Relaxed surfaces of Pd4Sb (R-3m)

Miller indices refer to the conventional cell with roughly a = 5.7 Å, c = 34.7 Å. A slab's termination, or an adsorbate's site, needn't be the most stable one. Unless it was free, the lattice is the bulk crystal's, which may come from another functional.

A (0001) slab (16 Pd and 4 Sb atoms), relaxed in r2SCAN with the first 4 atoms held:
20
Lattice="5.6443 0 0 -2.8221 4.8881 0 0 0 23.5419" pbc="T T F"
Pd 1.411 0.815 11.771
Pd 4.233 0.815 11.771
Pd 0 3.259 11.771
Pd 2.822 3.259 11.771
Sb 0 0 7.209
Pd 2.822 0.006 7.192
Pd 1.416 2.441 7.192
Pd 4.228 2.441 7.192
Pd 0 1.632 9.482
Sb 2.822 1.629 9.502
Pd -1.409 4.072 9.482
Pd 1.409 4.072 9.482
Sb 0 0 14.04
Pd -1.409 2.445 14.06
Pd 1.409 2.445 14.06
Pd 0 4.886 14.06
Pd 0 1.624 16.35
Sb 2.822 1.629 16.333
Pd -1.416 4.076 16.35
Pd 1.416 4.076 16.35

A (20-25) slab (80 Pd and 20 Sb atoms), relaxed in r2SCAN with the first 20 atoms held:
100
Lattice="5.6443 0 0 -2.8221 24.5204 0 0 0 23.5697" pbc="T T F"
Pd 1.411 0.812 11.785
Pd 4.233 0.812 11.785
Sb 0 3.176 11.816
Pd 2.822 3.257 11.8
Pd 1.411 5.721 11.783
Pd 4.233 5.721 11.783
Pd 0 8.163 11.787
Sb 2.822 8.266 11.75
Pd 1.401 10.633 11.787
Pd 4.243 10.633 11.787
Pd 0 13.072 11.785
Pd 2.822 13.072 11.785
Pd -1.401 15.511 11.783
Pd 1.401 15.511 11.783
Sb 2.822 17.878 11.819
Pd 0 17.981 11.783
Pd -1.411 20.423 11.787
Pd 1.411 20.423 11.787
Pd 2.822 22.888 11.77
Sb 0 22.969 11.754
Pd 0 21.27 7.147
Pd 0 1.613 7.231
Sb 2.822 1.573 7.237
Pd 1.41 4.069 7.185
Pd 4.235 4.069 7.185
Pd 2.822 6.521 7.212
Sb 0 6.566 7.179
Pd 1.412 8.983 7.2
Pd 4.232 8.983 7.2
Pd 0 11.441 7.191
Pd 2.822 11.443 7.246
Pd -1.415 13.873 7.207
Pd 1.415 13.873 7.207
Sb 0 16.273 7.206
Pd 2.822 16.332 7.214
Pd -1.406 18.801 7.196
Pd 1.406 18.801 7.196
Sb 2.822 21.271 7.204
Pd -1.416 23.698 7.217
Pd 1.416 23.698 7.217
Sb 0 9.911 9.341
Sb 2.822 4.835 9.428
Sb 2.822 14.618 9.445
Sb 0 19.673 9.402
Pd 2.822 -0.002 9.491
Pd 1.406 2.442 9.491
Pd 4.239 2.442 9.491
Pd 0 4.907 9.481
Pd 1.408 7.352 9.491
Pd 4.237 7.352 9.491
Pd 2.822 9.813 9.494
Pd -1.405 12.265 9.516
Pd 1.405 12.265 9.516
Pd 0 14.713 9.498
Pd -1.407 17.163 9.485
Pd 1.407 17.163 9.485
Pd 2.822 19.593 9.508
Pd -1.416 22.063 9.475
Pd 1.416 22.063 9.475
Pd -2.822 24.517 9.512
Pd 0 1.626 14.079
Pd 2.822 1.628 14.058
Pd 1.416 4.081 14.095
Pd 4.229 4.081 14.095
Pd 2.822 6.552 14.062
Pd 1.407 8.981 14.085
Pd 4.237 8.981 14.085
Pd 0 11.432 14.072
Sb 2.822 11.527 14.125
Pd -1.405 13.879 14.054
Pd 1.405 13.879 14.054
Pd 2.822 16.332 14.076
Pd -1.408 18.793 14.078
Pd 1.408 18.793 14.078
Pd 0 21.238 14.088
Sb 2.822 21.309 14.142
Pd -1.406 23.702 14.079
Pd 1.406 23.702 14.079
Sb 0 6.472 14.168
Sb 0 16.233 14.229
Pd 2.822 0.011 16.339
Sb 0 0.051 16.333
Pd 2.822 14.702 16.323
Pd 1.416 2.446 16.353
Pd 4.229 2.446 16.353
Pd 0 4.874 16.423
Sb 2.822 4.874 16.366
Pd 1.406 7.343 16.374
Pd 4.239 7.343 16.374
Pd 2.822 9.813 16.356
Sb 0 9.871 16.364
Pd 1.415 12.272 16.363
Pd 4.23 12.272 16.363
Pd 0 14.703 16.378
Pd -1.412 17.161 16.369
Pd 1.412 17.161 16.369
Sb 0 19.579 16.391
Pd 2.822 19.623 16.358
Pd -1.41 22.076 16.385
Pd 1.41 22.076 16.385

A (10-14) slab (48 Pd and 12 Sb atoms), relaxed in r2SCAN with the first 23 atoms held:
60
Lattice="5.6443 0 0 0 13.2739 0 0 0 26.6105" pbc="T T F"
Pd 2.822 9.664 10.954
Pd 1.411 7.24 11.398
Pd 4.233 7.24 11.398
Pd 0 4.834 11.819
Sb 2.822 4.739 11.873
Pd 1.401 2.402 12.248
Pd 4.243 2.402 12.248
Pd 0 0 12.673
Pd 2.822 0 12.673
Pd 1.401 10.872 13.099
Pd 4.243 10.872 13.099
Pd 0 8.44 13.528
Sb 2.822 8.535 13.474
Pd 1.411 6.034 13.948
Pd 4.233 6.034 13.948
Sb 0 3.533 14.423
Pd 2.822 3.61 14.393
Pd 1.411 1.2 14.802
Pd 4.233 1.2 14.802
Pd 0 12.064 15.212
Sb 2.822 12.141 15.182
Pd 1.411 9.64 15.657
Pd 4.234 9.64 15.657
Pd 1.404 4.667 7.286
Pd 4.24 4.667 7.286
Sb 0 2.298 7.636
Pd 2.822 2.315 7.689
Pd 1.406 13.22 8.015
Pd 4.239 13.22 8.015
Pd 0 10.858 8.417
Pd 2.822 10.885 8.464
Pd 1.423 8.479 8.823
Pd 4.221 8.479 8.823
Sb 0 6.207 9.011
Pd 2.822 6.063 9.257
Pd 1.413 3.634 9.759
Pd 4.231 3.634 9.759
Sb 2.822 1.085 10.099
Pd 0 1.207 10.133
Pd 1.403 12.067 10.578
Pd 4.241 12.067 10.578
Sb 0 9.702 10.797
Pd 2.822 7.255 16.043
Sb 0 7.204 16.165
Pd 1.415 4.843 16.501
Pd 4.229 4.843 16.501
Pd 0 2.423 16.897
Pd 2.822 2.39 16.875
Pd 1.401 13.26 17.444
Pd 4.243 13.26 17.444
Pd 2.822 10.85 17.721
Sb 0 10.894 17.733
Pd 1.403 8.449 18.2
Pd 4.242 8.449 18.2
Sb 2.822 6.094 18.61
Pd 0 6.048 18.667
Pd 1.43 3.697 18.993
Pd 4.214 3.697 18.993
Sb 0 1.445 19.349
Pd 2.822 1.346 19.386

A (10-11) slab (48 Pd and 12 Sb atoms), relaxed in r2SCAN with the first 24 atoms held:
60
Lattice="5.6443 0 0 -2.8221 11.678 0 0 0 28.3037" pbc="T T F"
Pd 2.822 9.625 11.483
Sb 0 9.708 11.483
Pd 1.411 0.341 11.98
Pd 4.233 0.341 11.98
Sb 0 2.652 12.477
Pd 2.822 2.735 12.478
Pd 1.411 5.154 12.948
Pd 4.233 5.154 12.948
Pd 0 7.547 13.433
Sb 2.822 7.655 13.418
Pd -1.401 9.969 13.921
Pd 1.401 9.969 13.921
Pd 0 0.682 14.4
Pd 2.822 0.682 14.4
Pd 1.421 3.073 14.88
Pd 4.223 3.073 14.88
Sb 0 5.387 15.383
Pd 2.822 5.495 15.367
Pd -1.411 7.888 15.853
Pd 1.411 7.888 15.853
Pd 0 10.307 16.323
Sb 2.822 10.39 16.323
Pd 1.411 1.023 16.821
Pd 4.233 1.023 16.821
Pd -1.409 11.484 7.307
Pd 1.409 11.484 7.307
Sb 2.822 2.038 7.686
Pd 0 2.129 7.686
Pd 1.406 4.5 8.125
Pd 4.238 4.5 8.125
Sb 0 6.943 8.589
Pd 2.822 6.869 8.621
Pd -1.413 9.269 9.014
Pd 1.413 9.269 9.014
Pd 0 11.637 9.639
Pd 2.822 11.66 9.619
Pd 1.411 2.409 10.046
Pd 4.234 2.409 10.046
Pd 0 4.834 10.542
Sb 2.822 4.764 10.463
Pd -1.402 7.246 11.007
Pd 1.402 7.246 11.007
Pd 0 3.401 17.311
Sb 2.822 3.295 17.437
Pd 1.415 5.81 17.778
Pd 4.23 5.81 17.778
Pd 2.822 8.209 18.26
Sb 0 8.254 18.322
Pd -1.422 10.643 18.72
Pd 1.422 10.643 18.72
Pd 0 1.393 19.275
Pd 2.822 1.309 19.38
Pd 1.412 3.743 19.718
Pd 4.232 3.743 19.718
Sb 2.822 6.057 20.194
Pd 0 6.159 20.18
Pd -1.414 8.525 20.661
Pd 1.414 8.525 20.661
Sb 0 10.856 21.045
Pd 2.822 10.91 21.042
